Relaxed structures from a DFT study of NH2 adsorbed on bare bixbyite In2O3(111)

They can include metastable forms and reference structures, such as a clean host or a free molecule. Learned potentials proposed many of the starting structures, and made any amorphous part.

A slab (H2In48NO72, net moment 1 μB), relaxed in r2SCAN+rVV10 with the first 40 atoms held:
123
Lattice="14.3236 0 0 -7.1618 12.4046 0 0 0 25" pbc="T T F"
O -0.072 6.263 5
O 1.769 9.211 5
O -1.705 9.331 5
O 3.417 6.011 5.369
O -3.668 6.436 5.37
O 0.243 12.359 5.369
O 10.505 0.03 5.508
O 8.788 2.981 5.468
O 1.933 3.287 5.507
O 5.347 3.3 5.468
O 7.343 6.12 5.468
O 9.039 9.083 5.508
In -0.003 8.268 5.784
In 6.966 1.944 5.857
In 9.152 5.06 5.857
In 5.36 5.396 5.857
In -1.804 5.543 5.966
In 3.259 8.071 5.965
In -1.462 11.191 5.966
In 10.611 2.016 6.104
In 3.6 2.203 6.105
In 1.517 5.307 6.093
In 7.268 8.181 6.105
In -3.327 8.433 6.094
In 1.802 11.065 6.093
In 0.326 2.225 6.333
In -5.4 11.005 6.333
In 5.066 11.575 6.333
O 1.904 0.682 6.372
O 12.775 1.308 6.37
O 6.798 10.41 6.373
O 5.116 0.781 6.595
O 11.085 4.04 6.595
O 5.277 7.579 6.595
O -0.346 4.232 6.854
O 3.665 9.989 6.854
O -3.326 10.585 6.854
O 1.596 7.308 7.069
O -1.633 7.364 7.07
O 0.03 10.133 7.069
O 7.228 2.187 7.961
O 5.446 5.047 7.961
O 8.801 5.132 7.955
O 10.517 1.808 8.234
O 3.474 2.38 8.242
O 7.491 8.205 8.248
O 1.931 4.873 8.373
O -3.919 8.303 8.4
O 1.978 11.638 8.382
O 0.309 1.991 8.478
O -5.591 11.143 8.481
O 5.295 11.672 8.48
In 5.363 1.291 8.74
In 10.53 3.973 8.746
In 2.046 0.834 8.803
In 12.577 1.366 8.795
In 5.6 7.128 8.754
In 6.865 10.225 8.841
In -0.004 4.148 8.97
In 7.153 4.118 8.966
In -3.591 10.335 8.981
In 3.582 10.336 8.979
In 1.743 6.916 9.115
In -2.05 7.44 9.117
In 0.298 10.453 9.117
In 8.72 1.137 9.197
In 3.791 4.285 9.19
In 8.97 6.937 9.151
O -0.308 6.298 9.497
O 1.875 9.002 9.501
O -1.598 9.547 9.517
O -1.932 3.397 9.585
O 5.215 9.05 9.619
O -3.242 12.375 9.574
O 6.824 0.058 9.73
O 10.866 5.862 9.697
O 3.805 6.473 9.725
O 5.513 3.103 9.992
O 8.867 3.211 9.997
O 7.089 6.046 9.979
O 12.685 0.958 10.85
O 1.648 0.885 10.885
O 7.225 10.56 10.942
O 0.34 4.049 11.087
O 3.504 10.678 11.116
O -3.909 10.171 11.183
O 3.233 4.23 11.341
O 9.21 7.388 11.298
O 9.052 0.678 11.358
In -0.325 6.055 11.629
O 1.547 6.964 11.607
O -1.939 7.584 11.6
In 2.085 9.097 11.638
In -1.77 9.659 11.646
O 0.35 10.259 11.613
In -1.541 2.98 11.833
In 10.729 6.006 11.829
In -3.739 12.33 11.76
In 7.069 0.069 11.858
In 3.697 6.254 11.855
In 8.617 9.289 11.873
In 5.351 9.586 11.852
In 14.27 0.072 12.047
In 11.057 0.184 11.998
In 1.794 2.752 11.976
In 8.961 2.845 12.096
In 5.179 3.208 12.089
In 7.334 6.235 12.074
O 6.975 2.127 12.497
O 8.977 4.936 12.506
O -1.92 4.978 12.468
O 5.509 5.268 12.515
O 3.811 8.24 12.471
O 6.885 8.237 12.53
O -1.885 11.584 12.476
O 3.661 1.859 12.589
O 10.911 2.241 12.599
O 0.05 2.021 12.913
O 5.448 11.449 12.942
O -5.403 11.824 13.232
N -5.495 10.502 13.77
H 7.979 10.475 14.337
H -4.71 10.392 14.409

A slab (H2In48NO72, net moment 1 μB), relaxed in r2SCAN+rVV10 with the first 40 atoms held:
123
Lattice="14.3236 0 0 -7.1618 12.4046 0 0 0 25" pbc="T T F"
O -0.072 6.263 5
O 1.769 9.211 5
O -1.705 9.331 5
O 3.417 6.011 5.369
O -3.668 6.436 5.37
O 0.243 12.359 5.369
O 10.505 0.03 5.508
O 8.788 2.981 5.468
O 1.933 3.287 5.507
O 5.347 3.3 5.468
O 7.343 6.12 5.468
O 9.039 9.083 5.508
In -0.003 8.268 5.784
In 6.966 1.944 5.857
In 9.152 5.06 5.857
In 5.36 5.396 5.857
In -1.804 5.543 5.966
In 3.259 8.071 5.965
In -1.462 11.191 5.966
In 10.611 2.016 6.104
In 3.6 2.203 6.105
In 1.517 5.307 6.093
In 7.268 8.181 6.105
In -3.327 8.433 6.094
In 1.802 11.065 6.093
In 0.326 2.225 6.333
In -5.4 11.005 6.333
In 5.066 11.575 6.333
O 1.904 0.682 6.372
O 12.775 1.308 6.37
O 6.798 10.41 6.373
O 5.116 0.781 6.595
O 11.085 4.04 6.595
O 5.277 7.579 6.595
O -0.346 4.232 6.854
O 3.665 9.989 6.854
O -3.326 10.585 6.854
O 1.596 7.308 7.069
O -1.633 7.364 7.07
O 0.03 10.133 7.069
O 7.216 2.204 7.961
O 5.45 5.044 7.962
O 8.806 5.156 7.965
O 10.52 1.813 8.242
O 3.476 2.388 8.235
O 7.484 8.205 8.243
O 1.929 4.868 8.381
O -3.914 8.295 8.379
O 1.98 11.642 8.39
O 0.305 1.983 8.476
O -5.6 11.137 8.484
O 5.274 11.673 8.476
In 5.599 7.105 8.739
In 2.062 0.828 8.792
In 5.349 1.291 8.751
In 12.582 1.357 8.813
In 10.532 3.99 8.756
In 6.848 10.217 8.799
In -0.001 4.134 8.978
In 7.159 4.137 8.978
In -3.573 10.333 8.973
In 3.571 10.338 8.969
In 1.74 6.914 9.117
In -2.048 7.435 9.116
In 0.299 10.455 9.118
In 8.7 1.154 9.174
In 3.791 4.28 9.195
In 8.97 6.976 9.193
O -0.309 6.28 9.501
O 1.89 9.006 9.516
O -1.565 9.522 9.502
O -1.934 3.377 9.608
O 5.172 9.017 9.564
O -3.249 12.373 9.581
O 6.82 0.061 9.716
O 10.852 5.879 9.728
O 3.8 6.459 9.728
O 5.514 3.113 9.999
O 8.868 3.224 9.996
O 7.094 6.074 9.998
O 1.664 0.941 10.849
O 12.718 0.903 10.889
O 7.059 10.552 10.895
O 0.339 4.031 11.111
O -3.847 10.095 11.099
O 3.575 10.684 11.148
O 9.014 0.697 11.326
O 3.238 4.22 11.357
O 9.183 7.49 11.36
In -0.333 6.044 11.636
O 1.544 6.959 11.613
O -1.917 7.579 11.612
In -1.766 9.657 11.635
O 0.365 10.277 11.604
In 2.074 9.095 11.65
In 5.351 9.483 11.744
In 7.032 0.089 11.847
In -3.815 12.249 11.843
In 10.993 0.236 11.906
In -1.526 2.968 11.852
In 10.72 6.073 11.857
In 3.69 6.238 11.856
In 0.078 0.044 12.024
In 1.808 2.745 11.997
In 8.621 9.486 11.97
In 8.942 2.889 12.094
In 5.169 3.209 12.099
In 7.351 6.317 12.098
O 6.974 2.144 12.499
O -1.941 4.97 12.458
O 8.975 4.975 12.504
O 5.525 5.294 12.499
O 3.808 8.233 12.462
O -1.89 11.579 12.461
O 3.658 1.833 12.601
O 10.898 2.239 12.586
O 6.912 8.33 12.606
O 0.054 1.977 12.94
O -5.485 11.358 12.924
O 5.415 11.515 13.041
N 5.274 11.499 14.497
H 5.928 10.775 14.795
H 5.708 12.374 14.793
